Relaxed surfaces of MgV3O9 (C2/c)

Miller indices refer to the conventional cell with roughly a = 14.7 Å, b = 7.3 Å, c = 10.5 Å, beta = 127.2°. A slab's termination, or an adsorbate's site, needn't be the most stable one. Unless it was free, the lattice is the bulk crystal's, which may come from another functional.

A (100) slab (4 Mg, 36 O and 12 V atoms), relaxed in RPBE with the first 26 atoms held:
52
Lattice="7.3347 0 0 0 10.6393 0 0 0 26.0663" pbc="T T F"
V 7.061 1.865 10.255
O 3.667 4.524 10.255
V 0.274 7.184 10.255
O 3.667 9.844 10.255
O 6.017 0.632 11.011
O 1.317 5.952 11.011
O 0.73 2.489 11.442
O 6.605 7.809 11.442
V 4.449 0.007 11.644
V 2.886 5.327 11.644
O 3.477 1.238 12.24
O 3.858 6.558 12.24
O 2.643 4.197 12.836
O 4.691 9.516 12.836
Mg 1.834 2.262 13.23
Mg 5.501 7.582 13.23
O 1.024 0.328 13.624
O 6.311 5.647 13.624
O 0.191 3.286 14.22
O 7.144 8.606 14.22
V 6.553 4.517 14.816
V 0.781 9.837 14.816
O 2.937 2.035 15.018
O 4.397 7.355 15.018
O 4.985 3.892 15.449
O 2.35 9.212 15.449
O 4.669 4.611 7.625
O 2.666 9.931 7.625
Mg 2.238 1.074 8.161
Mg 5.097 6.394 8.161
O 3.665 2.247 8.474
O 3.67 7.567 8.474
O 0.518 1.251 8.888
O 6.817 6.571 8.888
V 4.482 3.619 8.985
V 2.853 8.938 8.985
O 6.066 3.239 9.627
O 1.269 8.558 9.627
O 7.226 0.001 16.187
V 3.906 2.709 16.157
O 0.109 5.32 16.187
V 3.428 8.029 16.157
O 4.818 1.431 16.993
O 2.517 6.751 16.993
O 3.088 3.726 17.4
O 4.247 9.046 17.4
V 6.085 0.234 17.502
V 1.25 5.554 17.502
O 1.85 3.872 18.051
O 5.484 9.191 18.051
O 6.912 0.76 18.753
O 0.423 6.079 18.753

A (100) slab (4 Mg, 36 O and 12 V atoms), relaxed in RPBE with the first 36 atoms held:
52
Lattice="7.3347 0 0 0 10.6393 0 0 0 26.0663" pbc="T T F"
O 4.669 4.611 6.375
O 2.666 9.931 6.375
Mg 2.238 1.074 6.911
Mg 5.097 6.394 6.911
O 3.665 2.247 7.224
O 3.67 7.567 7.224
O 0.518 1.251 7.638
O 6.816 6.571 7.638
V 4.482 3.619 7.735
V 2.853 8.938 7.735
O 6.066 3.239 8.377
O 1.269 8.558 8.377
V 7.061 1.865 9.005
O 3.667 4.524 9.005
V 0.274 7.184 9.005
O 3.667 9.844 9.005
O 6.017 0.632 9.761
O 1.317 5.952 9.761
O 0.73 2.489 10.192
O 6.605 7.809 10.192
V 4.449 0.007 10.394
V 2.886 5.327 10.394
O 3.477 1.238 10.99
O 3.858 6.558 10.99
O 2.643 4.197 11.586
O 4.691 9.516 11.586
Mg 1.834 2.262 11.98
Mg 5.501 7.582 11.98
O 1.024 0.328 12.374
O 6.311 5.647 12.374
O 0.191 3.286 12.97
O 7.144 8.606 12.97
V 6.553 4.517 13.566
V 0.781 9.837 13.566
O 2.937 2.035 13.768
O 4.397 7.355 13.768
O 5 3.769 14.185
O 2.335 9.089 14.185
V 3.911 2.651 14.928
V 3.424 7.971 14.928
O 0.086 5.303 14.95
O 7.249 10.623 14.95
O 4.797 1.346 15.759
O 2.537 6.666 15.759
O 3.101 3.694 16.166
O 4.233 9.014 16.166
V 6.079 0.172 16.262
V 1.256 5.492 16.262
O 1.838 3.799 16.786
O 5.497 9.119 16.786
O 6.888 0.706 17.521
O 0.447 6.025 17.521

A (100) slab (4 Mg, 36 O and 12 V atoms), relaxed in RPBE with the first 36 atoms held:
52
Lattice="7.3347 0 0 0 10.6393 0 0 0 26.0663" pbc="T T F"
O 6.912 0.76 6.063
O 0.423 6.08 6.063
O 1.85 3.871 6.765
O 5.485 9.191 6.765
V 6.085 0.234 7.314
V 1.25 5.553 7.314
O 3.088 3.725 7.415
O 4.247 9.045 7.415
O 4.818 1.43 7.824
O 2.517 6.75 7.824
O 7.226 0 8.629
O 0.108 5.32 8.629
V 3.906 2.709 8.66
V 3.428 8.029 8.66
O 4.985 3.892 9.367
O 2.35 9.212 9.367
O 2.937 2.035 9.798
O 4.397 7.355 9.798
V 6.553 4.517 10
V 0.781 9.837 10
O 0.191 3.286 10.596
O 7.144 8.606 10.596
O 1.024 0.328 11.192
O 6.311 5.647 11.192
Mg 1.834 2.262 11.586
Mg 5.501 7.582 11.586
O 2.643 4.197 11.98
O 4.691 9.516 11.98
O 3.477 1.238 12.577
O 3.858 6.558 12.577
V 4.449 0.007 13.172
V 2.886 5.327 13.172
O 0.73 2.489 13.374
O 6.605 7.809 13.374
O 6.017 0.632 13.805
O 1.317 5.952 13.805
V 7.011 1.919 14.494
V 0.324 7.239 14.494
O 3.654 4.686 14.739
O 3.68 10.005 14.739
O 5.98 3.273 15.082
O 1.355 8.592 15.082
O 0.465 1.349 15.879
V 4.487 3.686 15.912
O 6.869 6.669 15.879
V 2.847 9.006 15.912
O 3.617 2.357 16.457
O 3.718 7.676 16.457
Mg 2.199 1.127 16.588
Mg 5.136 6.447 16.588
O 4.841 4.663 17.244
O 2.493 9.982 17.244

A (100) slab with C added as an adsorbate (1 C, 4 Mg, 36 O and 12 V atoms), relaxed in RPBE with the first 36 atoms held:
53
Lattice="7.3347 0 0 0 10.6393 0 0 0 26.0663" pbc="T T F"
O 4.669 4.611 6.375
O 2.666 9.931 6.375
Mg 2.238 1.074 6.911
Mg 5.097 6.394 6.911
O 3.665 2.247 7.224
O 3.67 7.567 7.224
O 0.518 1.251 7.638
O 6.816 6.571 7.638
V 4.482 3.619 7.735
V 2.853 8.938 7.735
O 6.066 3.239 8.377
O 1.269 8.558 8.377
V 7.061 1.865 9.005
O 3.667 4.524 9.005
V 0.274 7.184 9.005
O 3.667 9.844 9.005
O 6.017 0.632 9.761
O 1.317 5.952 9.761
O 0.73 2.489 10.192
O 6.605 7.809 10.192
V 4.449 0.007 10.394
V 2.886 5.327 10.394
O 3.477 1.238 10.99
O 3.858 6.558 10.99
O 2.643 4.197 11.586
O 4.691 9.516 11.586
Mg 1.834 2.262 11.98
Mg 5.501 7.582 11.98
O 1.024 0.328 12.374
O 6.311 5.647 12.374
O 0.191 3.286 12.97
O 7.144 8.606 12.97
V 6.553 4.517 13.566
V 0.781 9.837 13.566
O 2.937 2.035 13.768
O 4.397 7.355 13.768
O 4.964 3.849 14.171
O 2.358 9.108 14.185
V 3.823 2.774 14.925
O 0.239 5.24 14.932
O 7.043 10.553 14.898
V 3.547 8.075 14.97
O 4.758 1.555 15.795
O 2.653 6.809 15.786
O 2.703 3.822 15.87
V 1.642 5.273 16.013
O 5.111 8.645 16.026
V 5.688 10.614 16.061
O 4.013 9.596 16.346
O 6.339 0.113 17.495
O 1.091 5.291 17.502
O 5.139 4.327 18.622
C 5.465 4.336 19.715

A (100) slab (4 Mg, 36 O and 12 V atoms), relaxed in r2SCAN with the first 22 atoms held:
52
Lattice="7.2104 0 0 0 10.1442 0 0 0 25.6574" pbc="T T F"
O 4.857 1.395 10.953
O 2.353 6.467 10.953
O 2.796 3.282 11.162
O 4.414 8.354 11.162
V 6.467 0.794 11.5
V 0.744 5.866 11.5
O 0.192 2.054 12.016
O 7.019 7.126 12.016
O 0.944 4.803 12.723
O 6.266 9.875 12.723
Mg 1.803 2.93 12.934
Mg 5.408 8.002 12.934
O 2.661 1.056 13.146
O 4.549 6.128 13.146
O 3.414 3.805 13.853
O 3.797 8.877 13.853
V 4.349 5.066 14.369
V 2.861 10.138 14.369
O 0.809 2.577 14.707
O 6.401 7.649 14.707
O 5.958 4.464 14.916
O 1.252 9.536 14.916
O 1.092 0.102 7.447
O 6.118 5.174 7.447
Mg 1.521 1.851 8.026
Mg 5.689 6.923 8.026
O 7.199 2.856 8.306
O 0.011 7.928 8.306
O 3.213 2.017 8.764
V 6.423 4.239 8.797
O 3.998 7.09 8.764
V 0.787 9.311 8.797
O 4.92 3.968 9.615
O 2.29 9.04 9.615
O 7.118 0.112 9.944
O 0.092 5.184 9.944
V 3.901 2.626 10.172
V 3.309 7.698 10.172
V 6.978 3.314 15.703
V 0.232 8.386 15.703
O 3.674 0.8 15.753
O 3.537 5.872 15.753
O 6.088 2.111 16.523
O 1.123 7.183 16.523
O 0.718 4.417 16.874
O 6.493 9.489 16.874
V 4.939 0.703 16.959
V 2.271 5.775 16.959
O 2.042 3.956 17.178
O 5.169 9.028 17.178
O 4.326 1.161 18.324
O 2.884 6.233 18.324

A (100) slab with OH added as an adsorbate (1 H, 4 Mg, 37 O and 12 V atoms), relaxed in r2SCAN with the first 38 atoms held:
54
Lattice="7.2104 0 0 0 10.1442 0 0 0 25.6574" pbc="T T F"
O 1.092 0.102 6.197
O 6.118 5.174 6.197
Mg 1.521 1.852 6.776
Mg 5.69 6.924 6.776
O 7.198 2.856 7.056
O 0.012 7.928 7.056
O 3.212 2.018 7.514
V 6.423 4.239 7.547
O 3.998 7.09 7.514
V 0.788 9.311 7.547
O 4.92 3.969 8.365
O 2.291 9.041 8.365
O 7.118 0.112 8.694
O 0.092 5.184 8.694
V 3.901 2.626 8.922
V 3.309 7.698 8.922
O 4.857 1.395 9.703
O 2.353 6.467 9.703
O 2.796 3.282 9.912
O 4.414 8.354 9.912
V 6.467 0.794 10.25
V 0.744 5.866 10.25
O 0.192 2.054 10.766
O 7.019 7.126 10.766
O 0.944 4.803 11.473
O 6.266 9.875 11.473
Mg 1.803 2.93 11.684
Mg 5.408 8.002 11.684
O 2.661 1.056 11.896
O 4.549 6.128 11.896
O 3.414 3.805 12.603
O 3.797 8.877 12.603
V 4.349 5.066 13.119
V 2.861 10.138 13.119
O 0.809 2.577 13.457
O 6.401 7.649 13.457
O 5.958 4.464 13.666
O 1.252 9.536 13.666
O 3.75 0.737 14.532
V 7.002 3.373 14.453
O 3.558 5.888 14.504
V 0.161 8.396 14.531
H 0.259 0.599 15.084
O 6.02 2.27 15.302
O 1.156 7.223 15.262
O 6.863 10.075 15.427
O 0.732 4.481 15.626
V 5.072 0.688 15.676
V 2.293 5.812 15.71
O 5.807 7.985 15.838
O 2.05 3.991 15.923
O 4.877 8.851 16.019
O 4.554 1.007 17.121
O 2.907 6.262 17.077

A (100) slab with OH added as an adsorbate (1 H, 4 Mg, 37 O and 12 V atoms), relaxed in r2SCAN with the first 36 atoms held:
54
Lattice="7.2104 0 0 0 10.1442 0 0 0 25.6574" pbc="T T F"
O 4.327 1.161 6.084
O 2.884 6.233 6.084
O 2.042 3.956 7.229
O 5.169 9.028 7.229
V 4.939 0.703 7.448
V 2.271 5.775 7.448
O 0.718 4.417 7.533
O 6.493 9.489 7.533
O 6.088 2.111 7.885
O 1.123 7.183 7.885
O 3.674 0.8 8.654
V 6.978 3.314 8.704
O 3.537 5.872 8.654
V 0.232 8.386 8.704
O 5.958 4.464 9.491
O 1.252 9.536 9.491
O 0.809 2.577 9.7
O 6.401 7.649 9.7
V 4.349 5.066 10.038
V 2.861 10.138 10.038
O 3.414 3.805 10.554
O 3.797 8.877 10.554
O 2.661 1.056 11.262
O 4.549 6.128 11.262
Mg 1.803 2.93 11.473
Mg 5.408 8.002 11.473
O 0.944 4.803 11.684
O 6.266 9.875 11.684
O 0.192 2.054 12.392
O 7.019 7.126 12.392
V 6.467 0.794 12.908
V 0.744 5.866 12.908
O 2.796 3.282 13.246
O 4.414 8.354 13.246
O 4.857 1.395 13.455
O 2.353 6.467 13.455
O 0.047 0.065 14.229
V 3.78 2.47 14.288
V 3.475 7.552 14.304
O 7.083 5.249 14.407
O 4.792 3.639 15.149
O 2.575 8.712 15.325
O 2.878 1.591 15.357
O 4.482 6.743 15.361
Mg 1.085 0.944 15.627
V 6.457 3.975 15.56
O 0.141 2.618 15.786
Mg 6.319 6.613 15.875
O 0.54 7.5 16.721
O 6.399 4.893 16.915
V 1.817 8.533 16.926
O 1.248 10.035 17.269
O 2.951 7.972 18.163
H 2.979 7.035 18.385

A (100) slab (4 Mg, 36 O and 12 V atoms), relaxed in r2SCAN with the first 38 atoms held:
52
Lattice="7.2104 0 0 0 10.1442 0 0 0 25.6574" pbc="T T F"
O 1.092 0.102 6.197
O 6.118 5.174 6.197
Mg 1.521 1.852 6.776
Mg 5.69 6.924 6.776
O 7.198 2.856 7.056
O 0.012 7.928 7.056
O 3.212 2.018 7.514
V 6.423 4.239 7.547
O 3.998 7.09 7.514
V 0.788 9.311 7.547
O 4.92 3.969 8.365
O 2.291 9.041 8.365
O 7.118 0.112 8.694
O 0.092 5.184 8.694
V 3.901 2.626 8.922
V 3.309 7.698 8.922
O 4.857 1.395 9.703
O 2.353 6.467 9.703
O 2.796 3.282 9.912
O 4.414 8.354 9.912
V 6.467 0.794 10.25
V 0.744 5.866 10.25
O 0.192 2.054 10.766
O 7.019 7.126 10.766
O 0.944 4.803 11.473
O 6.266 9.875 11.473
Mg 1.803 2.93 11.684
Mg 5.408 8.002 11.684
O 2.661 1.056 11.896
O 4.549 6.128 11.896
O 3.414 3.805 12.603
O 3.797 8.877 12.603
V 4.349 5.066 13.119
V 2.861 10.138 13.119
O 0.809 2.577 13.457
O 6.401 7.649 13.457
O 5.958 4.464 13.666
O 1.252 9.536 13.666
O 3.693 0.819 14.504
V 7.032 3.395 14.452
V 0.277 8.306 14.455
O 3.708 5.852 14.585
O 1.293 7.042 15.01
O 6.149 9.67 15.262
O 6.048 2.343 15.408
V 5.024 0.872 15.619
O 0.823 4.417 15.626
V 2.365 5.742 15.701
O 2.139 3.903 15.874
O 6.722 8.684 16.098
O 4.524 0.775 17.098
O 2.833 6.25 17.106

A (100) slab (4 Mg, 36 O and 12 V atoms), relaxed in HSE06+D4 with the first 38 atoms held:
52
Lattice="7.2104 0 0 0 10.1442 0 0 0 25.6574" pbc="T T F"
O 1.092 0.102 6.197
O 6.118 5.174 6.197
Mg 1.521 1.852 6.776
Mg 5.69 6.924 6.776
O 7.198 2.856 7.056
O 0.012 7.928 7.056
O 3.212 2.018 7.514
V 6.423 4.239 7.547
O 3.998 7.09 7.514
V 0.788 9.311 7.547
O 4.92 3.969 8.365
O 2.291 9.041 8.365
O 7.118 0.112 8.694
O 0.092 5.184 8.694
V 3.901 2.626 8.922
V 3.309 7.698 8.922
O 4.857 1.395 9.703
O 2.353 6.467 9.703
O 2.796 3.282 9.912
O 4.414 8.354 9.912
V 6.467 0.794 10.25
V 0.744 5.866 10.25
O 0.192 2.054 10.766
O 7.019 7.126 10.766
O 0.944 4.803 11.473
O 6.266 9.875 11.473
Mg 1.803 2.93 11.684
Mg 5.408 8.002 11.684
O 2.661 1.056 11.896
O 4.549 6.128 11.896
O 3.414 3.805 12.603
O 3.797 8.877 12.603
V 4.349 5.066 13.119
V 2.861 10.138 13.119
O 0.809 2.577 13.457
O 6.401 7.649 13.457
O 5.958 4.464 13.666
O 1.252 9.536 13.666
V 6.976 3.308 14.428
V 0.235 8.38 14.428
O 3.679 0.79 14.492
O 3.531 5.862 14.492
O 6.096 2.105 15.222
O 1.114 7.177 15.222
O 0.724 4.41 15.587
O 6.486 9.482 15.587
V 4.955 0.693 15.671
V 2.256 5.765 15.671
O 2.037 3.96 15.885
O 5.173 9.032 15.885
O 4.375 1.153 17.029
O 2.835 6.225 17.029

A (100) slab with OH added as an adsorbate (1 H, 4 Mg, 37 O and 12 V atoms, net moment 1 μB), relaxed in HSE06+D4 with the first 38 atoms held:
54
Lattice="7.2104 0 0 0 10.1442 0 0 0 25.6574" pbc="T T F"
O 1.092 0.102 6.197
O 6.118 5.174 6.197
Mg 1.521 1.852 6.776
Mg 5.69 6.924 6.776
O 7.198 2.856 7.056
O 0.012 7.928 7.056
O 3.212 2.018 7.514
V 6.423 4.239 7.547
O 3.998 7.09 7.514
V 0.788 9.311 7.547
O 4.92 3.969 8.365
O 2.291 9.041 8.365
O 7.118 0.112 8.694
O 0.092 5.184 8.694
V 3.901 2.626 8.922
V 3.309 7.698 8.922
O 4.857 1.395 9.703
O 2.353 6.467 9.703
O 2.796 3.282 9.912
O 4.414 8.354 9.912
V 6.467 0.794 10.25
V 0.744 5.866 10.25
O 0.192 2.054 10.766
O 7.019 7.126 10.766
O 0.944 4.803 11.473
O 6.266 9.875 11.473
Mg 1.803 2.93 11.684
Mg 5.408 8.002 11.684
O 2.661 1.056 11.896
O 4.549 6.128 11.896
O 3.414 3.805 12.603
O 3.797 8.877 12.603
V 4.349 5.066 13.119
V 2.861 10.138 13.119
O 0.809 2.577 13.457
O 6.401 7.649 13.457
O 5.958 4.464 13.666
O 1.252 9.536 13.666
V 6.997 3.366 14.427
O 3.754 0.726 14.527
O 3.545 5.876 14.486
V 0.156 8.388 14.505
H 0.241 0.579 15.048
O 6.031 2.256 15.25
O 1.138 7.216 15.213
O 6.843 10.06 15.388
V 5.075 0.685 15.64
O 0.738 4.469 15.584
V 2.273 5.804 15.67
O 5.792 7.976 15.835
O 2.045 3.995 15.88
O 4.869 8.831 16.001
O 2.857 6.256 17.027
O 4.586 1.01 17.071
